Relaxed point defects in Cd4Mg3S7 (P63)

Each is one defect in a periodic cell, named by the atoms that it adds and removes. Nearby atoms may have rearranged, and its site needn't be the most stable one. Unless it was free, the lattice is the bulk crystal's, which may come from another functional.

Cd in place of one S atom (Cd17Mg12S27, charge -4), loosely relaxed in r2SCAN:
56
Lattice="5.4239 -9.3945 0 -5.4239 -9.3945 0 0 0 -13.2908" pbc="T T T"
Cd -0.803 -16.555 -13.197
Cd 0.225 -12.509 -13.157
Cd 4.017 -11.255 -13.226
Cd -3.012 -9.946 -13.185
Mg 0.87 -8.458 -13.19
Mg -2.305 -5.787 -13.202
S 1.67 -4.612 -10.883
S 0.643 -8.304 -10.788
S -2.525 -5.882 -10.775
S -0.664 -16.196 -10.709
Cd 3.457 -11.23 -10.71
S -2.822 -9.993 -10.684
S -0.141 -12.496 -10.642
Cd 0.594 -2.289 -10.103
Cd -3.938 -7.886 -9.976
Mg -1.619 -14.19 -9.866
Mg -0.532 -10.212 -9.939
Cd 3.186 -8.75 -9.919
Cd -0.163 -6.061 -9.947
Mg 2.072 -13.21 -9.753
Cd 3.775 -11.202 -8.031
S -0.661 -10.165 -7.469
S -1.681 -14.262 -7.424
S -3.822 -7.65 -7.382
S -0.076 -6.22 -7.351
S 2.112 -13.264 -7.279
S 0.845 -2.348 -7.22
S 3.004 -8.787 -7.124
Cd -0.726 -16.475 -6.581
Cd -3.06 -9.926 -6.592
Mg 0.745 -8.396 -6.565
Mg -2.354 -5.906 -6.55
Mg 1.495 -4.521 -6.558
Cd -0.118 -12.454 -6.544
S 3.804 -11.242 -4.285
S 0.649 -8.541 -4.123
S -2.297 -5.783 -4.124
S 1.681 -4.588 -4.12
S -0.719 -16.427 -4.014
S -0.032 -12.488 -3.99
S -2.984 -9.83 -4.019
Cd 3.109 -8.99 -3.456
Cd 0.704 -2.269 -3.517
Mg 2.342 -12.949 -3.43
Mg -1.498 -14.276 -3.203
Mg -0.747 -10.295 -3.194
Cd -3.822 -7.588 -3.177
Cd 0.022 -6.272 -3.189
S 2.361 -13.175 -1.03
S 0.964 -2.339 -0.979
S 3.055 -8.852 -0.918
S -1.52 -14.234 -0.789
S -0.601 -10.226 -0.777
S -3.787 -7.617 -0.654
S 0.016 -6.241 -0.666
Mg 1.61 -4.472 -0.002

Cd in place of one S atom (Cd17Mg12S27, charge +3, atomic moments summing to 0.5 μB), relaxed in r2SCAN:
56
Lattice="5.4239 -9.3945 0 -5.4239 -9.3945 0 0 0 -13.2908" pbc="T T T"
Cd 0.048 -12.5 -13.283
Cd -3.015 -9.97 -13.284
Mg 0.749 -8.451 -13.264
Cd 0.104 -4.193 -11.918
S -2.25 -5.701 -10.898
S 3.916 -11.277 -10.814
S 0.753 -8.557 -10.819
S -0.763 -16.527 -10.743
S 0.074 -12.542 -10.72
S -2.953 -9.929 -10.734
Cd -3.8 -7.649 -10.007
Mg 2.362 -12.958 -9.937
Mg -0.678 -10.358 -9.924
Cd 3.091 -8.962 -9.918
Mg -1.034 -14.396 -9.718
Cd -0.183 -6.545 -9.702
Cd 0.752 -1.993 -9.703
S 2.373 -13.106 -7.524
S -0.657 -10.246 -7.508
S -3.766 -7.589 -7.471
S -1.605 -14.302 -7.416
S 3.071 -8.99 -7.406
S 0.046 -6.266 -7.257
S 0.838 -2.347 -7.265
Cd -0.716 -16.598 -6.657
Cd 0.069 -12.504 -6.615
Cd 3.834 -11.258 -6.582
Cd -2.987 -9.847 -6.598
Mg 0.807 -8.529 -6.605
Mg -2.305 -5.835 -6.601
Mg 1.595 -4.531 -6.498
S 0.718 -8.601 -4.172
S -2.381 -5.754 -4.165
S -0.745 -16.566 -4.133
S 0.074 -12.52 -4.085
S -2.96 -9.893 -4.055
S 3.818 -11.247 -4.038
S 1.666 -4.558 -3.942
Mg -1.31 -14.355 -3.396
Cd -0.117 -6.401 -3.381
Cd 0.758 -2.171 -3.385
Mg 2.319 -13.003 -3.286
Mg -0.701 -10.363 -3.279
Cd 3.073 -8.928 -3.329
Cd -3.839 -7.651 -3.303
Mg 1.674 -4.574 -1.394
S -1.457 -14.305 -0.939
S 2.368 -13.111 -0.843
S -0.661 -10.233 -0.84
S 2.997 -8.871 -0.782
S -3.84 -7.706 -0.757
S 0.003 -6.188 -0.68
S 0.774 -2.44 -0.669
Cd 3.747 -11.129 -0.133
Mg -2.396 -5.918 -0.087
Cd -0.761 -16.541 -0.009

Cd in place of one S atom (Cd17Mg12S27, charge +1, atomic moments summing to 0.4 μB), relaxed in r2SCAN:
56
Lattice="5.4239 -9.3945 0 -5.4239 -9.3945 0 0 0 -13.2908" pbc="T T T"
Cd 0.035 -12.532 -13.262
Cd -3.018 -9.902 -13.254
Mg 0.796 -8.53 -13.271
Mg -2.315 -5.86 -13.277
Cd -0.782 -16.57 -13.239
Cd 3.867 -11.277 -13.197
Cd 1.221 -4.409 -11.565
S 0.763 -8.627 -10.835
S -2.387 -5.714 -10.841
S -0.945 -16.366 -10.703
S 0.04 -12.507 -10.709
S 4.054 -11.283 -10.656
S -3.016 -9.723 -10.723
Mg 2.365 -12.929 -9.968
Mg -0.768 -10.306 -9.975
Cd 3.131 -9.01 -9.966
Cd -3.978 -7.496 -9.973
Cd -0.063 -6.375 -9.998
Mg -1.543 -14.136 -9.848
Cd 1.126 -2.306 -9.747
S 2.342 -13.066 -7.528
S -0.708 -10.249 -7.532
S -1.665 -14.272 -7.424
S 3.047 -8.954 -7.423
S -3.829 -7.568 -7.428
S 0.025 -6.255 -7.41
S 0.823 -2.33 -7.226
Cd -0.774 -16.542 -6.656
Mg 0.767 -8.497 -6.708
Mg -2.298 -5.819 -6.697
Cd 0.028 -12.513 -6.641
Cd 3.83 -11.218 -6.624
Cd -3.031 -9.828 -6.601
Mg 1.527 -4.537 -6.501
S 0.745 -8.663 -4.26
S -2.389 -5.741 -4.246
S -0.781 -16.559 -4.105
S 0.054 -12.553 -4.083
S 3.837 -11.259 -4.061
S -2.971 -9.859 -4.044
S 1.621 -4.582 -3.941
Mg -1.376 -14.354 -3.354
Cd -0.166 -6.507 -3.414
Mg 2.329 -13.004 -3.292
Mg -0.707 -10.372 -3.302
Cd 3.072 -8.968 -3.277
Cd -3.847 -7.599 -3.286
Cd 0.772 -2.162 -3.306
Mg 1.546 -4.65 -1.387
S -1.554 -14.328 -0.889
S 2.364 -13.103 -0.851
S -0.673 -10.269 -0.865
S -0.039 -6.368 -0.835
S 3.068 -9.004 -0.734
S -3.835 -7.62 -0.743
S 0.852 -2.452 -0.662

Cd in place of one S atom (Cd17Mg12S27, charge -1, atomic moments summing to 0.5 μB), loosely relaxed in r2SCAN:
56
Lattice="5.4239 -9.3945 0 -5.4239 -9.3945 0 0 0 -13.2908" pbc="T T T"
Cd 0.028 -12.56 -13.261
Mg 0.782 -8.468 -13.26
Mg 1.588 -4.516 -13.267
Cd -3.039 -9.884 -13.247
Mg -2.31 -5.763 -13.206
Cd -0.811 -16.623 -13.135
Cd 4.084 -11.111 -10.927
S 0.488 -8.371 -10.843
S -2.475 -5.431 -10.769
S 1.708 -4.62 -10.835
S -0.197 -12.595 -10.708
S -2.969 -9.735 -10.719
S -0.942 -16.821 -10.613
Mg -1.53 -14.547 -9.975
Mg -0.749 -10.286 -10.007
Cd -3.911 -7.471 -10.02
Cd -0.156 -6.097 -9.947
Cd 1.019 -2.326 -9.932
Mg 2.044 -12.691 -9.788
Cd 2.429 -9.508 -9.601
S -1.589 -14.266 -7.528
S -0.64 -10.198 -7.538
S 2.334 -13.031 -7.389
S -3.787 -7.516 -7.44
S -0.001 -6.221 -7.381
S 0.894 -2.299 -7.312
S 3.016 -8.843 -7.174
Cd 3.914 -11.155 -6.654
Cd -3 -9.792 -6.655
Cd -0.711 -16.458 -6.612
Cd -0.028 -12.482 -6.597
Mg 0.721 -8.417 -6.551
Mg -2.28 -5.798 -6.62
Mg 1.592 -4.523 -6.631
S -2.317 -5.742 -4.185
S 1.685 -4.592 -4.196
S -0.733 -16.467 -4.06
S 3.867 -11.232 -4.076
S -2.982 -9.788 -4.1
S 0.664 -8.533 -4.126
S -0.031 -12.518 -4.049
Cd 0.882 -2.293 -3.474
Mg 2.293 -12.983 -3.405
Cd 3.07 -8.902 -3.37
Mg -0.752 -10.311 -3.261
Mg -1.508 -14.313 -3.246
Cd -3.82 -7.555 -3.2
Cd -0.009 -6.238 -3.233
S 2.283 -13.145 -0.991
S 0.991 -2.362 -0.947
S -1.583 -14.368 -0.812
S -0.659 -10.253 -0.831
S 3.016 -8.947 -0.837
S -3.815 -7.559 -0.66
S -0.016 -6.238 -0.691
Cd 3.958 -11.326 -0.288

Cd in place of one S atom (Cd17Mg12S27, charge -3, atomic moments summing to 0.4 μB), loosely relaxed in r2SCAN:
56
Lattice="5.4239 -9.3945 0 -5.4239 -9.3945 0 0 0 -13.2908" pbc="T T T"
Mg 1.568 -4.474 -13.279
Cd -0.829 -16.593 -13.183
Cd 0.129 -12.533 -13.223
Cd -3.065 -9.948 -13.206
Mg 0.82 -8.458 -13.234
Mg -2.323 -5.779 -13.225
S 1.714 -4.674 -10.864
S 0.493 -8.343 -10.827
S -2.528 -5.771 -10.789
S -0.12 -12.549 -10.675
Cd 3.745 -11.198 -10.746
S -2.946 -9.968 -10.681
S -0.821 -16.512 -10.649
Mg -0.661 -10.273 -9.953
Cd -3.907 -7.768 -9.971
Mg -1.54 -14.352 -9.909
Cd -0.173 -6.068 -9.929
Cd 0.754 -2.436 -9.916
Mg 2.09 -13.091 -9.777
Cd 2.802 -8.925 -9.794
Cd 3.901 -11.141 -7.985
S -1.605 -14.248 -7.462
S -0.628 -10.161 -7.494
S -3.779 -7.567 -7.391
S -0.022 -6.199 -7.353
S 2.228 -13.132 -7.336
S 0.949 -2.318 -7.177
S 3.022 -8.754 -7.128
Cd -0.693 -16.446 -6.561
Cd -2.993 -9.834 -6.577
Mg -2.299 -5.819 -6.57
Mg 1.58 -4.519 -6.556
Cd -0.054 -12.445 -6.548
Mg 0.75 -8.39 -6.546
S 3.826 -11.234 -4.275
S 0.653 -8.534 -4.116
S -2.3 -5.751 -4.139
S 1.693 -4.585 -4.123
S -0.714 -16.434 -4.006
S -0.024 -12.497 -3.998
S -2.98 -9.806 -4.015
Cd 3.113 -8.988 -3.464
Cd 0.732 -2.266 -3.516
Mg 2.351 -12.925 -3.428
Mg -1.496 -14.285 -3.202
Mg -0.746 -10.299 -3.21
Cd -3.806 -7.562 -3.174
Cd 0.017 -6.255 -3.206
S 2.325 -13.148 -1.015
S 0.915 -2.347 -0.965
S 3.012 -8.878 -0.918
S -1.571 -14.286 -0.779
S -0.651 -10.235 -0.782
S -0.014 -6.238 -0.672
S -3.816 -7.6 -0.639
Cd 3.921 -11.247 -0.022
